Relaxed structures from a DFT study of interstitial N in a stack of amorphous Al2O3 between Mo(110) electrodes with 6.2 more O per nm²

They can include metastable forms and reference structures, such as a clean host or a free molecule. Learned potentials proposed many of the starting structures, and made any amorphous part.

A periodic cell (Al66Mo80NO113), relaxed in r2SCAN:
260
Lattice="10.3305 0 0 -0.961 10.8722 0 -0.2995 -0.2662 28.168" pbc="T T T"
Mo 1.621 2.427 0.014
Mo 9.382 2.94 0.03
Mo 6.511 3.807 0.038
Mo 8.802 5.801 0.04
Mo 0.972 7.78 0.004
Mo 6.888 1.095 0.124
Mo 4.262 1.651 0.104
Mo 1.055 5.247 0.112
Mo 3.425 9.906 0.076
Mo 0.828 10.586 0.106
Mo 3.579 7.215 0.186
Mo -0.453 9.536 2.139
Mo 7.268 10.141 2.142
Mo 2.933 0.689 2.229
Mo 7.946 1.992 2.229
Mo 2.683 3.408 2.174
Mo 7.693 4.76 2.206
Mo 2.432 6.117 2.225
Mo -0.221 6.851 2.237
Mo 7.457 7.497 2.189
Mo 4.843 8.139 2.208
Mo 0.289 1.367 2.257
Mo 5.314 2.697 2.264
Mo 0.007 4.05 2.264
Mo 5.069 5.426 2.261
Mo 2.156 8.846 2.286
Mo 4.621 10.8 2.262
Mo 9.403 0.33 4.433
Mo 6.281 6.458 4.437
Mo 0.991 7.827 4.428
Mo 8.664 8.506 4.441
Mo 6.798 1.01 4.479
Mo 4.128 1.687 4.47
Mo 1.476 2.372 4.471
Mo 9.159 3.075 4.465
Mo 6.527 3.719 4.471
Mo 3.885 4.416 4.454
Mo 1.239 5.114 4.457
Mo 8.907 5.785 4.475
Mo 3.648 7.149 4.479
Mo 6.046 9.182 4.483
Mo 3.42 9.848 4.469
Mo 0.746 10.528 4.463
Mo 2.944 0.648 6.716
Mo 0.27 1.335 6.705
Mo 7.969 1.992 6.699
Mo 5.338 2.681 6.685
Mo 2.665 3.377 6.651
Mo 0.003 4.048 6.707
Mo 7.694 4.748 6.684
Mo 5.06 5.402 6.665
Mo 2.438 6.054 6.671
Mo -0.22 6.771 6.687
Mo 7.47 7.49 6.678
Mo 2.229 8.806 6.705
Mo -0.433 9.538 6.662
Mo 4.858 8.092 6.758
Mo 7.258 10.158 6.768
Mo 4.638 10.802 6.789
Mo 4.053 1.605 8.817
Mo 1.495 2.313 8.84
Mo 8.854 5.902 8.801
Mo 1.058 7.803 8.756
Mo 9.144 3.129 8.882
Mo 6.59 3.622 8.892
Mo 3.917 4.274 8.899
Mo 1.302 5.03 8.884
Mo 6.195 6.207 8.852
Mo 8.969 8.529 8.903
Mo 6.782 0.967 8.997
Mo 6.223 9.027 9.021
Mo 3.473 9.687 8.974
Mo 0.83 10.391 9.002
Mo 9.389 0.352 9.053
Mo 3.629 7.098 9.057
O -0.398 4.752 10.045
O 5.072 0.425 10.143
O 7.403 7.537 10.109
N 6.871 10.565 10.215
O 2.467 1.185 10.266
O -0.121 2.023 10.279
O 2.304 3.781 10.277
O 4.545 5.713 10.297
O 1.702 6.606 10.279
O 4.465 8.49 10.427
O -0.779 10.005 10.385
O 6.469 4.246 10.939
Al 0.268 6.716 11.431
Al 2.595 2.509 11.499
O 6.856 1.498 11.889
Al 5.235 5.186 11.897
Al 7.543 7.293 11.87
Al 4.983 0.559 11.955
Al -0.222 2.131 12.081
O 4.193 2.192 12.061
Al 7.213 3.158 12.1
O 8.946 6.295 12.07
O 0.446 8.429 12.072
Al 7.811 -0.013 12.163
Al -0.825 9.739 12.226
O 5.901 6.83 12.333
O 9.601 0.496 12.414
O 8.931 3.416 12.424
Al 4.718 8.255 12.444
O 5.181 10.068 12.415
O 2.694 10.303 12.395
O 7.841 8.945 12.485
O 0.879 5.623 12.716
O 3.128 7.373 12.69
O 1.375 2.537 12.788
Al 2.01 8.804 12.812
O 3.801 4.641 12.861
O 6.112 3.918 13.34
Al 9.57 4.914 13.299
Al 2.53 5.772 13.378
Al 4.57 2.915 13.642
O 5.435 1.363 14.156
O -0.716 9.614 14.195
O 6.793 10.716 14.217
O 4.988 8.595 14.293
Al 7.875 9.395 14.31
Al 5.029 10.48 14.325
O 8.189 5.412 14.377
O 1.789 8.613 14.526
O 0.012 3.919 14.63
Al 1.674 3.186 14.691
O 3.317 2.517 14.849
Al 6.794 4.388 14.918
O 2.16 5.085 15.015
O 7.444 7.939 15.135
O 7.962 3.094 15.415
O -0.145 6.982 15.442
Al 0.233 8.746 15.426
Al 8.461 6.588 15.619
O 3.758 10.507 15.644
O 5.923 5.861 15.678
Al 5.634 7.709 15.729
Al 2.901 9.028 15.836
Al 4.64 1.524 15.902
O 5.53 3.391 16.061
Al 0.859 5.654 16.149
O 0.948 2.321 16.207
Al 9.602 3.164 16.175
O 3.901 7.704 16.403
O 1.408 9.326 16.765
Al 7.105 2.647 16.894
O 6.17 1.146 17.046
O 6.338 9.112 17.041
O 9.226 9.166 16.959
O -0.43 4.735 17.059
Al 5.571 4.952 17.231
O 8.145 6.664 17.344
O 3.48 1.409 17.448
O 1.735 6.433 17.484
Al 1.745 1.742 17.646
O 8.767 2.15 17.557
Al 7.814 8.368 17.674
O 7.117 4.239 17.795
Al 3.585 6.711 17.816
O 3.868 4.833 17.925
Al 5.701 10.53 17.884
Al 0.236 9.603 17.978
O 5.446 6.641 18.119
Al 8.702 5.256 18.48
O 1.165 0.351 18.604
O 4.207 9.94 18.596
Al 4.178 0.522 18.819
O 1.688 3.003 18.925
Al 1.146 6.862 19.105
O 7.571 0.346 19.281
Al 8.491 1.959 19.291
Al 2.973 4.178 19.259
O 2.976 7.605 19.302
O 0.336 8.602 19.416
O -0.505 6.397 19.501
O 7.594 8.221 19.479
Al 6.294 6.876 19.627
O 9.284 3.81 19.672
O 7.478 5.662 19.9
O 2.195 10.379 19.884
O 5.128 1.377 19.959
O 2.065 5.502 20.052
Al 0.449 3.057 20.184
Al 3.405 9.133 20.151
O -0.36 1.442 20.314
O 7.185 2.752 20.28
Al 1.508 -0.163 20.432
Al 9.184 7.912 20.384
O 3.814 3.522 20.661
Al 6.494 0.407 20.779
O 4.945 6.643 20.757
Al 7.759 4.309 20.931
Al 5.474 2.815 21.026
Al 3.175 6.567 20.987
O 4.763 9.664 21.17
O -0.85 9.801 21.269
O 2.607 8.108 21.696
Al 9.514 0.485 21.825
O 1.973 0.783 21.814
O 1.115 3.537 21.792
O 6.128 4.393 21.866
O 6.932 10.574 21.926
O 6.049 1.542 22.201
Al 2.902 3.795 22.213
O 9.07 7.532 22.183
O 8.89 4.707 22.278
O 3.461 5.487 22.43
Al 5.333 5.918 22.425
O 8.932 2.108 22.455
Al 5.878 9.211 22.472
O 6.266 7.5 22.685
Al -0.347 3.458 22.826
Al -0.999 9.146 23.133
Al 2.976 0.869 23.205
Al 7.389 1.937 23.224
O 3.652 2.561 23.226
Al 8.927 6.135 23.283
Al 2.202 8.533 23.352
O -0.125 0.111 23.476
O 2.827 10.167 23.675
O 0.502 8.558 23.882
O 5.354 9.236 24.185
O 7.119 3.305 24.308
O 0.033 5.777 24.289
O 5.161 5.908 24.33
O 7.92 8.979 24.333
O 0.147 3.012 24.414
O 7.613 6.131 24.441
O 7.385 0.852 24.608
O 2.507 7.291 24.61
Al 6.599 7.678 24.557
Al 0.468 1.243 24.744
O 2.198 1.292 24.764
O 2.559 4.316 24.867
Al 3.497 5.85 25.032
Al 4.115 10.257 24.966
Al 6.457 4.794 25.053
Al 3.532 2.657 25.157
Al 0.686 7.255 25.215
Al 7.505 10.491 25.244
O 4.844 1.121 25.318
Al 0.82 4.444 25.358
Al 6.298 2.143 25.478
O 5.114 3.563 25.691
O 9.887 0.413 25.994
O 1.179 5.964 26.472
O 6.58 7.727 26.456
O -0.377 8.075 26.468
O 4.111 9.417 26.508
O 7.01 4.977 26.817
O 4.052 5.873 26.758
O 0.34 3.472 26.856
O 6.739 10.4 26.91
O 7.278 2.299 26.954
O 2.969 2.63 26.958
Mo 8.365 7.909 27.889
Mo 5.858 6.351 27.97
Mo 5.664 8.914 27.981
Mo 9.362 0.249 28.074
Mo 3.809 4.222 28.155
